Relaxed surfaces of NThP2Mg2Na (P4/nmm)

Miller indices refer to the conventional cell with roughly a = 4.2 Å, c = 15.8 Å. A slab's termination, or an adsorbate's site, needn't be the most stable one. Unless it was free, the lattice is the bulk crystal's, which may come from another functional.

A (103) slab (16 Mg, 8 N, 8 Na, 16 P and 8 Th atoms), relaxed in r2SCAN+rVV10:
56
Lattice="4.1649 0 0 0 20.2415 0 0 0 28.2156" pbc="T T F"
Mg 0 0.839 7.867
Na 0 4.107 7.925
P 2.082 2.082 8.55
Mg 0 9.139 8.724
N 0 15.022 8.654
P 0 18.627 8.66
Th 2.082 15.86 9.255
P 0 6.65 9.4
P 2.082 10.321 9.481
Th 0 12.896 9.534
Mg 2.082 19.809 9.467
N 2.082 13.783 10.192
Mg 2.082 7.797 10.255
Na 2.082 4.413 10.453
Na 0 1.636 11.049
Mg 0 18.613 11.189
N 0 12.533 11.794
Mg 0 6.504 11.952
P 0 16.12 11.974
P 2.082 19.783 12.117
Th 2.082 13.412 12.505
Th 0 10.34 12.617
P 0 4.036 12.737
P 2.082 7.692 12.924
Mg 2.082 17.343 12.897
N 2.082 11.219 13.309
Mg 2.082 5.204 13.657
Na 2.082 1.823 13.83
Na 0 19.379 14.386
Mg 0 15.997 14.559
N 0 9.982 14.906
Mg 0 3.858 15.319
P 0 13.51 15.291
P 2.082 17.165 15.478
Th 2.082 10.862 15.598
Th 0 7.79 15.711
P 0 1.418 16.099
P 2.082 5.082 16.242
Mg 2.082 14.697 16.263
N 2.082 8.668 16.422
Mg 2.082 2.588 17.026
Na 2.082 19.566 17.166
Na 0 16.788 17.763
N 0 7.418 18.023
Mg 0 13.404 17.96
Mg 0 1.392 18.749
Th 2.082 8.305 18.682
P 0 10.88 18.735
P 2.082 14.551 18.815
Th 0 5.341 18.961
Mg 2.082 12.063 19.492
P 2.082 2.574 19.556
N 2.082 6.179 19.561
P 0 19.12 19.665
Mg 2.082 0.12 20.348
Na 2.082 17.095 20.29

A (001) slab (4 Mg, 2 N, 2 Na, 4 P and 2 Th atoms), relaxed in r2SCAN+rVV10:
14
Lattice="4.1649 0 0 0 4.1649 0 0 0 29.7189" pbc="T T F"
Na 0 2.082 7.895
P 2.082 0 8.875
Mg 0 0 10.393
Mg 2.082 2.082 10.393
P 0 2.082 11.899
Th 2.082 0 13.753
N 0 0 14.859
N 2.082 2.082 14.859
Th 0 2.082 15.966
P 2.082 0 17.82
Mg 0 0 19.326
Mg 2.082 2.082 19.326
P 0 2.082 20.844
Na 2.082 0 21.824

A (102) slab (12 Mg, 6 N, 6 Na, 12 P and 6 Th atoms), relaxed in r2SCAN+rVV10 with the first 14 atoms held:
42
Lattice="4.1649 0 0 0 17.9719 0 0 0 25.872" pbc="T T F"
Th 0 10.235 11.501
Na 0 1.421 11.59
Mg 0 6.285 11.784
N 2.082 11.216 12.013
Mg 0 16.146 12.242
P 2.082 7.624 12.485
P 0 3.99 12.934
P 2.082 17.476 12.938
P 0 13.841 13.387
Mg 2.082 5.32 13.63
N 0 10.25 13.859
Mg 2.082 15.181 14.088
Na 2.082 2.073 14.282
Th 2.082 11.231 14.371
Na 0 3.271 8.141
Mg 0 8.192 8.057
Th 0 11.979 8.056
N 2.082 12.822 8.384
Mg 0 0.049 8.547
P 2.082 9.514 8.541
P 2.082 1.378 9.019
P 0 5.938 9.224
P 0 15.739 9.741
Mg 2.082 7.222 9.864
N 0 12.171 10.221
Mg 2.082 17.065 10.349
Na 2.082 3.989 10.619
Th 2.082 13.23 10.675
Th 0 8.236 15.197
Na 0 17.477 15.253
Mg 0 4.401 15.523
N 2.082 9.295 15.651
Mg 0 14.244 16.008
P 2.082 5.727 16.131
P 2.082 15.527 16.648
P 0 2.116 16.853
Mg 2.082 3.445 17.325
P 0 11.952 17.331
N 0 8.644 17.488
Na 2.082 0.222 17.731
Th 2.082 9.487 17.816
Mg 2.082 13.274 17.815

A (203) slab (24 Mg, 12 N, 12 Na, 24 P and 12 Th atoms), relaxed in r2SCAN+rVV10 with the first 38 atoms held:
84
Lattice="4.1649 0 0 0 34.213 0 0 0 28.9644" pbc="T T F"
Th 0 13.034 12.139
Mg 2.082 1.884 12.239
Mg 0 18.991 12.239
P 0 24.848 12.3
N 2.082 14.064 12.544
N 0 31.171 12.544
Mg 0 9.138 12.848
P 2.082 20.388 12.787
Mg 2.082 26.244 12.848
Th 2.082 32.201 12.948
Na 0 4.281 13.179
P 2.082 10.545 13.4
P 0 16.823 13.626
Na 2.082 23.087 13.846
Th 0 29.38 14.078
Mg 0 1.124 14.178
P 0 6.981 14.238
Mg 2.082 18.23 14.178
N 0 13.304 14.482
N 2.082 30.41 14.482
P 2.082 2.521 14.726
Mg 2.082 8.377 14.786
Mg 0 25.484 14.786
Th 2.082 14.334 14.886
Na 0 20.627 15.118
P 2.082 26.891 15.339
P 0 33.169 15.564
Na 2.082 5.22 15.785
Th 0 11.513 16.017
Mg 2.082 0.363 16.117
Mg 0 17.47 16.117
P 0 23.327 16.177
N 2.082 12.543 16.421
N 0 29.65 16.421
Mg 0 7.617 16.725
P 2.082 18.867 16.664
Mg 2.082 24.723 16.725
Th 2.082 30.68 16.825
P 0 1.584 7.891
Mg 2.082 2.84 8.131
Mg 0 20.514 8.396
N 0 32.516 8.817
P 2.082 21.697 8.914
Th 2.082 33.526 9.108
Na 0 5.781 9.488
P 0 18.148 9.856
Na 2.082 24.179 10.116
Mg 0 2.549 10.201
Mg 2.082 19.546 10.231
Th 0 30.796 10.29
P 0 8.459 10.408
P 2.082 3.999 10.638
N 2.082 31.82 10.648
N 0 14.771 10.723
Mg 2.082 9.626 10.774
Mg 0 27.038 10.926
Th 2.082 15.816 11.03
Na 0 21.937 11.198
P 2.082 28.343 11.226
P 0 0.425 11.729
Na 2.082 6.699 11.926
Na 0 2.803 17.039
P 2.082 9.076 17.235
P 0 15.372 17.738
Na 2.082 21.777 17.766
Th 0 27.899 17.934
Mg 2.082 16.676 18.038
N 2.082 28.943 18.241
Mg 0 34.088 18.19
P 0 5.502 18.326
N 0 11.894 18.316
P 2.082 1.043 18.557
Th 2.082 12.919 18.675
Mg 0 24.168 18.733
Mg 2.082 6.952 18.763
Na 0 19.536 18.848
P 2.082 25.566 19.109
Na 2.082 3.72 19.477
Th 0 10.188 19.856
N 2.082 11.198 20.147
P 0 22.018 20.051
Mg 2.082 23.201 20.568
Mg 0 6.662 20.833
P 2.082 7.917 21.074

A (101) slab (12 Mg, 6 N, 6 Na, 12 P and 6 Th atoms), relaxed in r2SCAN+rVV10 with the first 18 atoms held:
42
Lattice="4.1649 0 0 0 16.4605 0 0 0 28.2232" pbc="T T F"
P 0 1.286 11.839
Mg 0 10.023 11.972
Mg 2.082 2.749 12.222
P 2.082 11.486 12.354
Na 0 5.239 12.873
N 0 14.353 13.104
Th 2.082 15.423 13.384
P 0 8.045 13.607
Mg 2.082 9.496 13.987
Mg 0 2.222 14.237
P 2.082 3.673 14.616
Th 0 12.755 14.839
N 2.082 13.826 15.119
Na 2.082 6.479 15.35
P 0 0.232 15.869
Mg 0 8.97 16.001
Mg 2.082 1.695 16.251
P 2.082 10.432 16.384
P 0 1.941 7.933
Mg 2.082 3.213 8.014
Na 0 6.31 9.018
N 0 15.246 9.249
Th 2.082 16.286 9.412
P 0 9.075 9.627
Mg 2.082 10.272 9.833
Mg 0 3.205 10.099
P 2.082 4.684 10.369
Th 0 13.713 10.922
N 2.082 14.776 11.149
Na 2.082 7.495 11.335
Na 0 4.223 16.888
N 0 13.403 17.075
Th 2.082 14.466 17.302
P 0 7.035 17.854
Mg 2.082 8.514 18.124
Mg 0 1.447 18.391
P 2.082 2.644 18.596
Th 0 11.893 18.812
N 2.082 12.933 18.974
Na 2.082 5.408 19.205
Mg 0 8.505 20.209
P 2.082 9.777 20.29

A (201) slab (20 Mg, 10 N, 10 Na, 20 P and 10 Th atoms), relaxed in r2SCAN+rVV10 with the first 30 atoms held:
70
Lattice="4.1649 0 0 0 32.121 0 0 0 27.2407" pbc="T T F"
N 0 15.25 11.555
N 2.082 31.311 11.555
Th 2.082 16.348 11.699
P 0 2.128 11.94
Mg 2.082 3.627 12.136
Mg 0 19.688 12.136
P 2.082 21.176 12.33
Na 0 6.18 12.47
Na 2.082 24.051 12.706
P 0 9.055 12.846
Mg 2.082 10.543 13.04
Mg 0 26.604 13.04
P 2.082 28.102 13.236
Th 0 13.883 13.477
N 2.082 14.98 13.62
N 0 31.041 13.62
Th 2.082 0.017 13.764
P 0 17.919 14.005
Mg 0 3.357 14.201
Mg 2.082 19.418 14.201
P 2.082 4.845 14.395
Na 0 21.97 14.534
Na 2.082 7.72 14.771
P 0 24.846 14.91
Mg 0 10.273 15.105
Mg 2.082 26.334 15.105
P 2.082 11.772 15.301
Th 0 29.674 15.542
N 0 14.71 15.685
N 2.082 30.771 15.685
P 0 2.335 7.947
Mg 2.082 3.608 7.9
Na 0 6.703 8.486
P 0 9.494 8.676
Mg 2.082 10.718 8.737
Th 2.082 0.403 9.646
Th 0 14.357 9.578
N 2.082 15.21 9.632
N 0 31.461 9.626
Mg 0 3.809 9.978
P 0 18.308 10.042
P 2.082 5.308 10.064
Mg 2.082 19.578 10.07
Na 2.082 8.198 10.643
Na 0 22.571 10.665
P 0 25.377 10.83
Mg 0 10.737 10.866
Mg 2.082 26.611 10.894
P 2.082 12.245 11.016
Th 0 30.184 11.497
Th 2.082 15.837 15.744
P 0 1.655 16.224
Mg 0 19.411 16.346
Mg 2.082 3.163 16.375
P 2.082 20.644 16.411
Na 0 5.702 16.598
Na 2.082 23.45 16.576
P 0 8.592 17.177
Mg 0 26.444 17.171
P 2.082 27.713 17.199
Mg 2.082 10.092 17.263
Th 0 13.498 17.595
N 2.082 14.56 17.614
N 0 30.811 17.609
Th 2.082 31.665 17.663
Mg 0 3.183 18.504
P 2.082 4.406 18.565
Na 2.082 7.197 18.755
Mg 0 10.292 19.341
P 2.082 11.566 19.294

A (113) slab (16 Mg, 8 N, 8 Na, 16 P and 8 Th atoms), relaxed in r2SCAN+rVV10:
56
Lattice="5.8901 0 0 2.945 18.2116 0 0 0 25.2736" pbc="T T F"
P 1.473 4.643 7.721
Na 4.418 5.667 7.766
Mg 2.836 2.753 8.402
Mg 5.999 2.753 8.402
Th 7.363 17.002 8.558
P 4.418 12.186 8.785
P 1.473 0.591 8.904
N 2.828 15.479 8.963
N 6.007 15.479 8.963
Na 1.473 6.946 9.229
Mg 3.057 10.225 9.169
Mg 5.778 10.225 9.169
P 4.418 8.056 9.598
Th 7.363 13.666 9.589
P 4.418 3.103 10.328
Th 4.418 15.593 10.584
Na 1.473 4.083 10.9
Mg 2.929 1.137 10.969
Mg 5.906 1.137 10.969
P 7.363 10.582 11.104
N 2.937 13.944 11.39
N 5.898 13.944 11.39
Na 4.418 5.673 11.529
P 7.363 17.331 11.543
Mg 2.944 8.573 11.672
Mg 5.891 8.573 11.672
Th 4.418 12.266 12.041
P 1.473 6.548 12.262
P 1.473 1.662 13.012
Th 7.363 14.156 13.232
Mg 2.946 17.849 13.602
Mg 5.889 17.849 13.602
Na 4.418 2.538 13.745
P 4.418 9.091 13.73
N 2.953 12.478 13.884
N 5.882 12.478 13.884
P 4.418 15.84 14.169
Mg 2.929 7.073 14.304
Mg 5.906 7.073 14.304
Na 1.473 4.127 14.373
Th 7.363 10.829 14.689
P 4.418 5.107 14.945
P 4.418 0.154 15.675
Th 4.418 12.756 15.685
Na 1.473 1.264 16.045
Mg 2.833 16.197 16.105
Mg 6.002 16.197 16.105
N 3.062 10.943 16.311
N 5.773 10.943 16.311
P 1.473 7.619 16.37
P 7.363 14.236 16.489
Th 4.418 9.42 16.716
Mg 2.836 5.457 16.872
Mg 5.999 5.457 16.872
Na 4.418 2.544 17.507
P 1.473 3.567 17.553

A (100) slab (12 Mg, 6 N, 6 Na, 12 P and 6 Th atoms), relaxed in r2SCAN+rVV10 with the first 14 atoms held:
42
Lattice="4.1649 0 0 0 15.9249 0 0 0 26.0322" pbc="T T F"
N 0 0 11.975
Th 2.082 1.107 11.975
Mg 0 4.475 11.975
P 2.082 5.976 11.975
Na 2.082 8.875 11.975
Mg 0 11.45 11.975
P 2.082 12.961 11.975
N 2.082 0 14.057
P 0 2.963 14.057
Mg 2.082 4.475 14.057
Na 0 7.049 14.057
P 0 9.949 14.057
Mg 2.082 11.45 14.057
Th 0 14.818 14.057
Mg 0 4.866 7.676
P 2.082 6.084 7.766
Mg 0 11.896 7.759
P 2.082 13.153 7.924
N 0 0.295 8.014
Na 2.082 8.848 7.969
Th 2.082 1.159 8.091
P 0 3.072 9.731
P 0 10.013 9.723
Mg 2.082 4.579 9.786
Mg 2.082 11.507 9.822
N 2.082 0.014 9.947
Na 0 7.094 9.914
Th 0 14.794 9.854
Na 2.082 8.831 16.118
N 0 15.911 16.086
Th 2.082 1.131 16.178
Mg 0 4.417 16.21
Mg 0 11.345 16.246
P 2.082 5.912 16.31
P 2.082 12.853 16.301
Th 0 14.765 17.941
N 2.082 15.63 18.018
P 0 2.772 18.108
Na 0 7.077 18.064
Mg 2.082 4.029 18.273
P 0 9.841 18.267
Mg 2.082 11.059 18.356
